Relaxed structures from a DFT study of IrF adsorbed on Ir(211) precovered with 5.5 F per nm²

They can include metastable forms and reference structures, such as a clean host or a free molecule. Learned potentials proposed many of the starting structures, and made any amorphous part.

A slab (F7Ir73), relaxed in rev-vdW-DF2 with the first 36 atoms held:
80
Lattice="10.5678 0 0 -2.1136 10.3543 0 0 0 25" pbc="T T F"
Ir 9.511 0.863 6
Ir 7.397 2.589 6
Ir 5.284 4.314 6
Ir 3.17 6.04 6
Ir 1.057 7.766 6
Ir -1.057 9.492 6
Ir 3.523 0 6.788
Ir 1.409 1.726 6.788
Ir -0.705 3.451 6.788
Ir 7.75 5.177 6.788
Ir 5.636 6.903 6.788
Ir 3.523 8.629 6.788
Ir 5.988 0.863 7.575
Ir 3.875 2.589 7.575
Ir 1.761 4.314 7.575
Ir -0.352 6.04 7.575
Ir 8.102 7.766 7.575
Ir 5.988 9.492 7.575
Ir 0 0 8.363
Ir 8.454 1.726 8.363
Ir 6.341 3.451 8.363
Ir 4.227 5.177 8.363
Ir 2.114 6.903 8.363
Ir 0 8.629 8.363
Ir 2.466 0.863 9.151
Ir 0.352 2.589 9.151
Ir 8.806 4.314 9.151
Ir 6.693 6.04 9.151
Ir 4.579 7.766 9.151
Ir 2.466 9.492 9.151
Ir 7.045 0 9.938
Ir 4.932 1.726 9.938
Ir 2.818 3.451 9.938
Ir 0.705 5.177 9.938
Ir -1.409 6.903 9.938
Ir 7.045 8.629 9.938
Ir 9.492 0.845 10.694
Ir 7.38 2.568 10.703
Ir 5.271 4.293 10.695
Ir 3.154 6.022 10.707
Ir 1.042 7.747 10.691
Ir -1.068 9.469 10.71
Ir 3.512 8.609 11.448
Ir 1.394 1.708 11.46
Ir 9.853 3.431 11.453
Ir 7.72 5.172 11.486
Ir 5.637 6.879 11.497
Ir 1.393 10.333 11.453
Ir 5.992 0.871 12.305
Ir 3.869 2.612 12.268
Ir -0.358 6.031 12.292
Ir 6.017 9.494 12.269
Ir 1.777 4.34 12.369
Ir 8.114 7.772 12.395
Ir 0.007 0.021 13.089
Ir 8.513 1.737 13.139
Ir 6.347 3.487 13.123
Ir 4.24 5.184 13.068
Ir 2.129 6.937 13.101
Ir 0.023 8.646 13.099
Ir 2.468 0.85 13.757
Ir 0.377 2.555 13.78
Ir 8.804 4.27 13.8
Ir 6.666 6.052 13.834
Ir 4.551 7.789 13.758
Ir 2.458 9.483 13.758
Ir 6.978 0.01 14.544
Ir 4.94 1.667 14.545
Ir 2.855 3.364 14.574
Ir 0.647 5.19 14.572
Ir -1.322 6.835 14.586
Ir 6.935 8.701 14.577
Ir 7.37 2.568 15.274
F 6.374 5.565 15.718
F 2.201 4.838 15.937
F 8.477 8.23 15.929
F 3.891 2.516 16.204
F 5.913 9.526 16.221
F -0.428 5.926 16.263
F 7.299 2.443 17.146

A slab (F7Ir73), relaxed in rev-vdW-DF2 with the first 36 atoms held:
80
Lattice="10.5678 0 0 -2.1136 10.3543 0 0 0 25" pbc="T T F"
Ir 9.511 0.863 6
Ir 7.397 2.589 6
Ir 5.284 4.314 6
Ir 3.17 6.04 6
Ir 1.057 7.766 6
Ir -1.057 9.492 6
Ir 3.523 0 6.788
Ir 1.409 1.726 6.788
Ir -0.705 3.451 6.788
Ir 7.75 5.177 6.788
Ir 5.636 6.903 6.788
Ir 3.523 8.629 6.788
Ir 5.988 0.863 7.575
Ir 3.875 2.589 7.575
Ir 1.761 4.314 7.575
Ir -0.352 6.04 7.575
Ir 8.102 7.766 7.575
Ir 5.988 9.492 7.575
Ir 0 0 8.363
Ir 8.454 1.726 8.363
Ir 6.341 3.451 8.363
Ir 4.227 5.177 8.363
Ir 2.114 6.903 8.363
Ir 0 8.629 8.363
Ir 2.466 0.863 9.151
Ir 0.352 2.589 9.151
Ir 8.806 4.314 9.151
Ir 6.693 6.04 9.151
Ir 4.579 7.766 9.151
Ir 2.466 9.492 9.151
Ir 7.045 0 9.938
Ir 4.932 1.726 9.938
Ir 2.818 3.451 9.938
Ir 0.705 5.177 9.938
Ir -1.409 6.903 9.938
Ir 7.045 8.629 9.938
Ir 9.494 0.842 10.714
Ir 7.38 2.565 10.706
Ir 5.262 4.294 10.71
Ir 3.156 6.022 10.706
Ir 1.041 7.74 10.71
Ir -1.077 9.47 10.706
Ir 1.395 1.706 11.459
Ir 9.847 3.433 11.459
Ir 7.732 5.162 11.455
Ir 5.623 6.891 11.46
Ir 3.514 8.614 11.46
Ir 1.398 10.333 11.455
Ir 5.997 0.874 12.303
Ir 3.887 2.611 12.312
Ir 1.755 4.306 12.316
Ir -0.332 6.056 12.312
Ir 8.111 7.776 12.303
Ir 5.986 9.488 12.298
Ir 0.038 0.006 13.143
Ir 8.453 1.764 13.143
Ir 6.36 3.459 13.095
Ir 4.244 5.199 13.119
Ir 2.131 6.924 13.12
Ir 0.004 8.648 13.094
Ir 2.503 0.858 13.777
Ir 0.334 2.566 13.814
Ir 8.795 4.35 13.777
Ir 6.692 6.038 13.762
Ir 4.559 7.74 13.757
Ir 2.464 9.489 13.762
Ir 4.894 1.671 14.563
Ir 2.776 3.39 14.565
Ir 0.653 5.123 14.565
Ir 9.113 6.856 14.562
Ir 7.039 8.624 14.576
Ir 4.929 10.347 14.576
Ir 9.486 0.83 15.295
F 5.289 2.105 16.359
F 3.1 3.781 16.383
F 0.962 5.509 16.387
F -1.102 7.338 16.354
F 6.751 8.178 16.418
F 4.549 9.976 16.418
F 9.592 0.958 17.156

A slab (F7Ir73), relaxed in rev-vdW-DF2 with the first 36 atoms held:
80
Lattice="10.5678 0 0 -2.1136 10.3543 0 0 0 25" pbc="T T F"
Ir 9.511 0.863 6
Ir 7.397 2.589 6
Ir 5.284 4.314 6
Ir 3.17 6.04 6
Ir 1.057 7.766 6
Ir -1.057 9.492 6
Ir 3.523 0 6.788
Ir 1.409 1.726 6.788
Ir -0.705 3.451 6.788
Ir 7.75 5.177 6.788
Ir 5.636 6.903 6.788
Ir 3.523 8.629 6.788
Ir 5.988 0.863 7.575
Ir 3.875 2.589 7.575
Ir 1.761 4.314 7.575
Ir -0.352 6.04 7.575
Ir 8.102 7.766 7.575
Ir 5.988 9.492 7.575
Ir 0 0 8.363
Ir 8.454 1.726 8.363
Ir 6.341 3.451 8.363
Ir 4.227 5.177 8.363
Ir 2.114 6.903 8.363
Ir 0 8.629 8.363
Ir 2.466 0.863 9.151
Ir 0.352 2.589 9.151
Ir 8.806 4.314 9.151
Ir 6.693 6.04 9.151
Ir 4.579 7.766 9.151
Ir 2.466 9.492 9.151
Ir 7.045 0 9.938
Ir 4.932 1.726 9.938
Ir 2.818 3.451 9.938
Ir 0.705 5.177 9.938
Ir -1.409 6.903 9.938
Ir 7.045 8.629 9.938
Ir 9.495 0.85 10.696
Ir 7.379 2.565 10.708
Ir 5.272 4.293 10.694
Ir 3.15 6.022 10.711
Ir 1.045 7.748 10.691
Ir -1.07 9.467 10.707
Ir 1.4 10.334 11.45
Ir 1.395 1.708 11.46
Ir 9.852 3.431 11.46
Ir 7.73 5.167 11.456
Ir 5.61 6.894 11.49
Ir 3.52 8.599 11.485
Ir 5.995 0.867 12.303
Ir 3.869 2.614 12.267
Ir -0.356 6.031 12.295
Ir 6.004 9.475 12.281
Ir 1.775 4.34 12.38
Ir 8.126 7.786 12.367
Ir 0.003 0.028 13.084
Ir 8.509 1.739 13.139
Ir 6.347 3.503 13.136
Ir 4.252 5.17 13.066
Ir 2.112 6.931 13.079
Ir 0.024 8.654 13.101
Ir 2.469 0.85 13.756
Ir 0.378 2.559 13.783
Ir 8.784 4.288 13.802
Ir 6.682 6.049 13.782
Ir 4.568 7.767 13.817
Ir 2.445 9.499 13.76
Ir 4.94 1.668 14.543
Ir 6.989 0.028 14.552
Ir 2.867 3.359 14.574
Ir 0.629 5.206 14.581
Ir -1.373 6.843 14.573
Ir 6.987 8.665 14.577
Ir 7.372 2.571 15.278
F 4.235 7.292 15.685
F 2.172 4.813 15.93
F 8.539 8.284 15.954
F 3.897 2.52 16.213
F 5.971 9.562 16.186
F -0.446 5.918 16.257
F 7.288 2.504 17.156
